Relaxed surfaces of PdPt5Sn2 (I4mm)

Miller indices refer to the conventional cell with roughly a = 5.7 Å, c = 24.1 Å. A slab's termination, or an adsorbate's site, needn't be the most stable one. Unless it was free, the lattice is the bulk crystal's, which may come from another functional.

A (103) slab (6 Pd, 30 Pt and 12 Sn atoms), relaxed in RPBE with the first 24 atoms held:
48
Lattice="5.7687 0 0 -2.8843 15.0087 0 0 0 21.3617" pbc="T T F"
Sn 0 5.021 5.74
Sn 2.884 0.034 5.779
Sn 2.884 10.011 5.805
Pd 0 0.035 5.907
Pt 2.885 5.007 5.927
Pd 0 9.988 5.904
Pt 1.467 2.55 5.953
Pt 4.303 2.55 5.953
Pt -1.438 7.499 5.951
Pt 1.439 7.499 5.951
Pt -1.451 12.529 5.973
Pt 1.452 12.529 5.973
Pt 0 3.342 8.244
Pt 1.445 0.849 8.253
Pt 4.324 0.849 8.253
Sn 2.884 3.356 8.254
Pt 1.441 5.858 8.255
Pt 4.327 5.858 8.255
Sn 0 8.359 8.254
Pd 2.884 8.365 8.258
Pt -1.44 10.859 8.25
Pt 1.44 10.859 8.25
Pt 0 13.358 8.251
Sn 2.884 13.357 8.25
Sn 0 1.709 10.627
Pt 2.884 1.717 10.591
Pt 1.442 4.232 10.594
Pt 4.327 4.232 10.595
Pd 0 6.718 10.581
Sn 2.884 6.725 10.649
Pt -1.445 9.246 10.584
Pt 1.445 9.246 10.585
Pd 2.884 11.74 10.58
Pt -1.432 14.231 10.591
Pt 1.432 14.231 10.59
Sn 0 11.725 10.655
Pt 0 0.041 12.917
Pt 1.422 2.53 12.891
Pt 4.345 2.53 12.891
Pd 2.884 5.063 12.948
Pt -1.442 7.601 12.897
Pt 1.441 7.6 12.897
Pt 0 10.102 12.931
Pt -1.433 12.569 12.933
Pt 1.431 12.57 12.933
Sn 0 5.069 13.043
Sn 2.884 0.052 13.122
Sn 2.884 10.088 13.087

A (103) slab with O added as an adsorbate (1 O, 6 Pd, 30 Pt and 12 Sn atoms), relaxed in RPBE with the first 24 atoms held:
49
Lattice="5.7687 0 0 -2.8843 15.0087 0 0 0 21.3617" pbc="T T F"
Sn 2.884 0.022 5.739
Sn 0 5.037 5.805
Sn 2.884 10.054 5.767
Pt 0 0.015 5.945
Pd 2.884 5.04 5.919
Pt 0 10.075 5.94
Pt -1.426 12.534 5.935
Pt 1.426 12.535 5.935
Pt 1.418 2.5 5.959
Pt 4.35 2.5 5.958
Pt -1.446 7.559 5.956
Pt 1.446 7.559 5.956
Pt 2.884 1.703 8.244
Sn 0 1.693 8.251
Pt 1.441 4.196 8.251
Pt 4.327 4.196 8.251
Pd 0 6.686 8.258
Sn 2.884 6.696 8.251
Pt -1.44 9.194 8.252
Pt 1.44 9.194 8.252
Sn 0 11.694 8.255
Pd 2.884 11.698 8.252
Pt -1.439 14.198 8.256
Pt 1.439 14.198 8.256
Pd 2.884 8.297 10.547
Pt 1.445 0.815 10.597
Pt 4.322 0.817 10.597
Pt 0 3.303 10.573
Sn 2.883 3.332 10.623
Pt 1.431 5.791 10.59
Pt 4.335 5.79 10.589
Sn -0.001 8.337 10.638
Pt -1.467 10.809 10.644
Pt 1.461 10.809 10.643
Sn 2.884 13.329 10.609
Pt -0.001 13.364 10.613
Pd -0.003 0.072 12.949
Pt 1.457 2.55 12.91
Pt 4.309 2.553 12.909
Pt 2.882 4.965 12.944
Pt 1.44 7.416 12.895
Pt 4.329 7.413 12.895
Pd 0 9.949 12.937
Pt -1.368 12.599 12.877
Pt 1.365 12.598 12.876
Sn 2.883 0.11 13.084
Sn 0 4.99 13.139
Sn 2.886 9.813 13.114
O 2.883 11.778 14.087

A (103) slab with O added as an adsorbate (1 O, 6 Pd, 30 Pt and 12 Sn atoms), relaxed in RPBE with the first 24 atoms held:
49
Lattice="5.7687 0 0 -2.8843 15.0087 0 0 0 21.3617" pbc="T T F"
Sn 0 5.021 5.74
Sn 2.884 0.034 5.779
Sn 2.884 10.011 5.805
Pd 0 0.035 5.907
Pt 2.885 5.007 5.927
Pd 0 9.988 5.904
Pt 1.467 2.55 5.953
Pt 4.303 2.55 5.953
Pt -1.438 7.499 5.951
Pt 1.439 7.499 5.951
Pt -1.451 12.529 5.973
Pt 1.452 12.529 5.973
Pt 0 3.342 8.244
Pt 1.445 0.849 8.253
Pt 4.324 0.849 8.253
Sn 2.884 3.356 8.254
Pt 1.441 5.858 8.255
Pt 4.327 5.858 8.255
Sn 0 8.359 8.254
Pd 2.884 8.365 8.258
Pt -1.44 10.859 8.25
Pt 1.44 10.859 8.25
Pt 0 13.358 8.251
Sn 2.884 13.357 8.25
Sn 0 1.71 10.604
Pt 2.886 1.677 10.635
Pt 1.421 4.227 10.635
Pt 4.348 4.229 10.635
Pd 0.004 6.742 10.556
Sn 2.886 6.715 10.636
Pt -1.448 9.252 10.582
Pt 1.451 9.258 10.585
Sn 0.002 11.716 10.643
Pd 2.89 11.743 10.57
Pt -1.431 14.221 10.581
Pt 1.427 14.217 10.582
Pt 1.505 2.429 12.887
Pt 4.267 2.433 12.886
Pd 2.883 5.073 12.917
Pt -1.444 7.629 12.891
Pt 1.448 7.635 12.893
Pt -0.005 10.099 12.936
Pt -1.429 12.522 12.941
Pt 1.444 12.51 12.942
Pt 2.88 14.96 12.891
Sn 0.003 5.228 13.103
Sn 2.887 10.065 13.103
Sn 0.002 14.938 13.15
O 0 3.274 14.106
